Relaxed crystal structures

NbTe2I2 (C2/m), relaxed in vdW-DF-cx:
{"group": "C2/m", "cell": {"a": 7.171, "b": 12.602, "c": 7.637, "beta": 113.05}, "sites": [["Nb", "4g", 0, 0.1227, 0], ["Te", "4i", 0.1354, 0, 0.3416], ["Te", "4i", 0.3589, 0, 0.1301], ["I", "8j", 0.22, 0.2111, 0.768]]}

La2TeI2 (R-3m), relaxed in vdW-DF-cx:
{"group": "R-3m", "cell": {"a": 4.459, "c": 32.748}, "sites": [["Te", "3a", 0, 0, 0], ["La", "6c", 0, 0, 0.3878], ["I", "6c", 0, 0, 0.217]]}

La2SbI2 (P-3m1), relaxed in vdW-DF-cx:
{"group": "P-3m1", "cell": {"a": 4.493, "c": 10.954}, "sites": [["Sb", "1a", 0, 0, 0], ["La", "2d", "1/3", "2/3", 0.164], ["I", "2d", "2/3", "1/3", 0.3474]]}

La2PI2 (P-3m1), relaxed in vdW-DF-cx:
{"group": "P-3m1", "cell": {"a": 4.275, "c": 10.862}, "sites": [["P", "1a", 0, 0, 0], ["La", "2d", "1/3", "2/3", 0.148], ["I", "2d", "2/3", "1/3", 0.3437]]}

Ba2IrI2 (P-3m1), relaxed in vdW-DF-cx:
{"group": "P-3m1", "cell": {"a": 4.633, "c": 11.147}, "sites": [["Ir", "1a", 0, 0, 0], ["Ba", "2d", "1/3", "2/3", 0.1673], ["I", "2d", "2/3", "1/3", 0.3511]]}

Ba2AuI2 (P-3m1), relaxed in vdW-DF-cx:
{"group": "P-3m1", "cell": {"a": 4.812, "c": 11.008}, "sites": [["Au", "1a", 0, 0, 0], ["Ba", "2d", "1/3", "2/3", 0.1731], ["I", "2d", "2/3", "1/3", 0.3516]]}

La2BiI2 (P-3m1), relaxed in vdW-DF-cx:
{"group": "P-3m1", "cell": {"a": 4.538, "c": 10.971}, "sites": [["Bi", "1a", 0, 0, 0], ["La", "2d", "1/3", "2/3", 0.1681], ["I", "2d", "2/3", "1/3", 0.3485]]}

Ac2BiI2 (P-3m1), relaxed in vdW-DF-cx:
{"group": "P-3m1", "cell": {"a": 4.714, "c": 11.086}, "sites": [["Bi", "1a", 0, 0, 0], ["Ac", "2d", "1/3", "2/3", 0.17], ["I", "2d", "2/3", "1/3", 0.3532]]}

La2GeI2 (P-3m1), relaxed in vdW-DF-cx:
{"group": "P-3m1", "cell": {"a": 4.423, "c": 10.839}, "sites": [["Ge", "1a", 0, 0, 0], ["La", "2d", "1/3", "2/3", 0.1548], ["I", "2d", "2/3", "1/3", 0.3438]]}

TlAc2I2 (P-3m1), relaxed in vdW-DF-cx:
{"group": "P-3m1", "cell": {"a": 4.545, "c": 11.679}, "sites": [["Tl", "1a", 0, 0, 0], ["Ac", "2d", "1/3", "2/3", 0.176], ["I", "2d", "2/3", "1/3", 0.3573]]}

PbAc2I2 (P-3m1), relaxed in vdW-DF-cx:
{"group": "P-3m1", "cell": {"a": 4.801, "c": 10.868}, "sites": [["Pb", "1a", 0, 0, 0], ["Ac", "2d", "1/3", "2/3", 0.1687], ["I", "2d", "2/3", "1/3", 0.3513]]}

ReO2I2 (I4/mmm), relaxed in vdW-DF-cx:
{"group": "I4/mmm", "cell": {"a": 3.747, "c": 16.558}, "sites": [["Re", "2a", 0, 0, 0], ["O", "4c", 0, 0.5, 0], ["I", "4e", 0, 0, 0.1637]]}

WO2I2 (I4/mmm), relaxed in vdW-DF-cx:
{"group": "I4/mmm", "cell": {"a": 3.795, "c": 16.897}, "sites": [["W", "2a", 0, 0, 0], ["O", "4c", 0, 0.5, 0], ["I", "4e", 0, 0, 0.1602]]}
